Relaxed structures: P-4m2 CdZnTe2(100) [zincblende (110)] on P213 FeSi(110)

1 cell of CdZnTe2(100) on 1 of FeSi(110), with [010] along [001]; the film is strained by −0.7% and −2.5% in the plane and +1.7% along its normal. The learned potential PET-MAD placed the film on the substrate, for up to three pairs of terminations. DFT then relaxed up to 6 Å on each side of the interface, with the rest of the substrate held and the rest of the film rigid, and the same atoms of each slab alone.

The interface (5 Cd, 32 Fe, 32 Si, 10 Te and 5 Zn atoms), relaxed in r2SCAN+rVV10:
84
Lattice="4.3987 0 0 0 6.2207 0 0 0 60.48" pbc="T T F"
Si 2.655 6.091 7.266
Fe 0.466 5.555 7.841
Si 1.746 3.683 7.861
Fe 3.926 3.19 8.492
Fe 1.729 1.525 8.651
Si 3.979 1.023 9.177
Fe 2.7 5.338 9.4
Si 0.408 4.687 9.928
Si 2.605 3.083 10.3
Si 1.801 0.586 10.873
Fe 0.481 2.402 10.867
Fe 3.907 0.006 11.583
Fe 1.708 4.657 11.749
Fe 2.692 2.252 12.425
Si 3.994 4.094 12.429
Si 0.401 1.555 12.989
Si 2.601 0 13.409
Si 1.798 3.678 13.977
Fe 0.497 5.518 13.977
Fe 3.902 3.11 14.679
Fe 1.703 1.555 14.83
Si 3.997 0.988 15.532
Fe 2.696 5.368 15.532
Si 0.401 4.665 16.1
Si 2.601 3.11 16.52
Si 1.798 0.568 17.087
Fe 0.497 2.408 17.087
Fe 3.902 0 17.79
Fe 1.703 4.665 17.94
Fe 2.696 2.257 18.642
Si 3.997 4.098 18.642
Si 0.401 1.555 19.21
Si 2.601 0 19.63
Si 1.798 3.678 20.198
Fe 0.497 5.518 20.198
Fe 3.902 3.11 20.9
Fe 1.703 1.555 21.051
Si 3.997 0.988 21.753
Fe 2.696 5.368 21.753
Si 0.401 4.665 22.32
Si 2.601 3.11 22.74
Si 1.798 0.568 23.308
Fe 0.497 2.408 23.308
Fe 3.902 0 24.01
Fe 1.703 4.665 24.161
Fe 2.696 2.257 24.863
Si 3.997 4.098 24.863
Si 0.401 1.555 25.431
Si 2.601 0 25.851
Si 1.797 3.676 26.416
Fe 0.496 5.518 26.413
Fe 3.904 3.112 27.114
Fe 1.703 1.551 27.269
Si 3.998 0.973 27.971
Fe 2.682 5.361 27.968
Si 0.41 4.695 28.534
Si 2.597 3.097 28.934
Fe 0.495 2.426 29.488
Si 1.794 0.548 29.577
Fe 3.917 0.024 30.212
Fe 1.733 4.618 30.386
Si 4.017 4.127 30.945
Fe 2.698 2.291 31.108
Si 0.446 1.568 31.564
Zn 2.718 0.148 32.347
Te 1.783 3.858 32.918
Te 2.916 0.731 35.067
Cd 0.677 2.428 35.213
Zn 2.916 5.629 37.343
Te 0.716 4.182 37.355
Te 2.909 0.796 39.599
Cd 0.71 2.511 39.597
Te 0.711 4.164 41.851
Zn 2.912 5.614 41.851
Te 2.909 0.796 44.104
Cd 0.71 2.511 44.102
Te 0.711 4.164 46.356
Zn 2.912 5.614 46.356
Te 2.909 0.796 48.609
Cd 0.71 2.511 48.607
Te 0.705 4.193 50.835
Zn 2.906 5.669 50.916
Cd 0.7 2.048 52.544
Te 2.9 0.589 53.27

The strained slab of P-4m2 CdZnTe2(100) [zincblende (110)] alone (5 Cd, 10 Te and 5 Zn atoms), relaxed in r2SCAN+rVV10:
20
Lattice="4.3987 0 0 0 6.2207 0 0 0 34.56" pbc="T T F"
Te 0.688 4.026 6.931
Zn 2.885 5.141 7.764
Cd 0.688 2.524 9.298
Te 2.886 0.79 9.553
Te 0.689 4.095 11.667
Zn 2.888 5.55 11.76
Te 2.891 0.767 13.958
Cd 0.692 2.481 13.957
Te 0.693 4.135 16.21
Zn 2.893 5.585 16.211
Te 2.891 0.767 18.463
Cd 0.692 2.481 18.462
Te 0.693 4.135 20.715
Zn 2.893 5.585 20.716
Te 2.891 0.767 22.969
Cd 0.692 2.481 22.967
Te 0.687 4.163 25.195
Zn 2.888 5.64 25.275
Cd 0.682 2.018 26.903
Te 2.882 0.559 27.629

The interface (5 Cd, 32 Fe, 32 Si, 10 Te and 5 Zn atoms), relaxed in r2SCAN+rVV10:
84
Lattice="4.3987 0 0 0 6.2207 0 0 0 60.48" pbc="T T F"
Si 2.655 6.091 7.113
Si 1.746 3.683 7.707
Fe 0.466 5.555 7.687
Fe 3.926 3.19 8.338
Fe 1.729 1.525 8.498
Si 3.979 1.023 9.023
Fe 2.7 5.338 9.246
Si 0.408 4.687 9.774
Si 2.605 3.083 10.146
Si 1.801 0.586 10.719
Fe 0.481 2.402 10.713
Fe 3.907 0.006 11.429
Fe 1.708 4.657 11.596
Fe 2.692 2.252 12.272
Si 3.994 4.094 12.275
Si 0.401 1.555 12.836
Si 2.601 0 13.256
Si 1.798 3.678 13.823
Fe 0.497 5.518 13.823
Fe 3.902 3.11 14.526
Fe 1.703 1.555 14.676
Si 3.997 0.988 15.379
Fe 2.696 5.368 15.379
Si 0.401 4.665 15.946
Si 2.601 3.11 16.366
Si 1.798 0.568 16.934
Fe 0.497 2.408 16.934
Fe 3.902 0 17.636
Fe 1.703 4.665 17.787
Fe 2.696 2.257 18.489
Si 3.997 4.098 18.489
Si 0.401 1.555 19.056
Si 2.601 0 19.476
Si 1.798 3.678 20.044
Fe 0.497 5.518 20.044
Fe 3.902 3.11 20.746
Fe 1.703 1.555 20.897
Si 3.997 0.988 21.599
Fe 2.696 5.368 21.599
Si 0.401 4.665 22.167
Si 2.601 3.11 22.587
Si 1.798 0.568 23.154
Fe 0.497 2.408 23.154
Fe 3.902 0 23.857
Fe 1.703 4.665 24.007
Fe 2.696 2.257 24.709
Si 3.997 4.098 24.709
Si 0.401 1.555 25.277
Si 2.601 0 25.697
Si 1.797 3.676 26.264
Fe 0.496 5.518 26.259
Fe 3.904 3.114 26.959
Fe 1.704 1.551 27.115
Si 4.001 0.973 27.817
Fe 2.684 5.365 27.814
Si 0.409 4.695 28.382
Si 2.599 3.092 28.78
Fe 0.494 2.432 29.328
Si 1.803 0.553 29.437
Fe 3.928 0.019 30.05
Fe 1.743 4.615 30.213
Si 4.017 4.124 30.798
Fe 2.687 2.306 30.969
Si 0.444 1.591 31.39
Cd 2.783 0.122 32.478
Te 1.667 3.78 32.876
Te 3.805 0.944 35.068
Zn 1.616 2.392 35.281
Te 1.532 3.877 37.433
Cd 3.725 5.59 37.368
Te 3.746 0.992 39.65
Zn 1.548 2.442 39.651
Te 1.546 3.845 41.904
Cd 3.745 5.559 41.902
Te 3.746 0.992 44.155
Zn 1.548 2.442 44.156
Te 1.546 3.845 46.409
Cd 3.745 5.559 46.407
Te 3.746 0.992 48.66
Zn 1.548 2.442 48.661
Te 1.546 3.915 50.833
Cd 3.747 5.658 51.03
Zn 1.539 2.032 52.609
Te 3.74 0.91 53.423

The strained slab of P-4m2 CdZnTe2(100) [zincblende (110)] alone (5 Cd, 10 Te and 5 Zn atoms), relaxed in r2SCAN+rVV10:
20
Lattice="4.3987 0 0 0 6.2207 0 0 0 34.56" pbc="T T F"
Te 1.532 3.59 6.936
Cd 3.731 5.048 7.676
Zn 1.532 2.439 9.283
Te 3.731 0.97 9.387
Te 1.539 3.806 11.582
Cd 3.74 5.524 11.638
Te 3.733 0.983 13.851
Zn 1.535 2.432 13.852
Te 1.532 3.835 16.105
Cd 3.732 5.55 16.103
Te 3.733 0.983 18.356
Zn 1.535 2.432 18.357
Te 1.532 3.835 20.61
Cd 3.732 5.55 20.608
Te 3.733 0.983 22.861
Zn 1.535 2.432 22.862
Te 1.532 3.905 25.034
Cd 3.733 5.649 25.231
Zn 1.525 2.022 26.809
Te 3.727 0.9 27.624
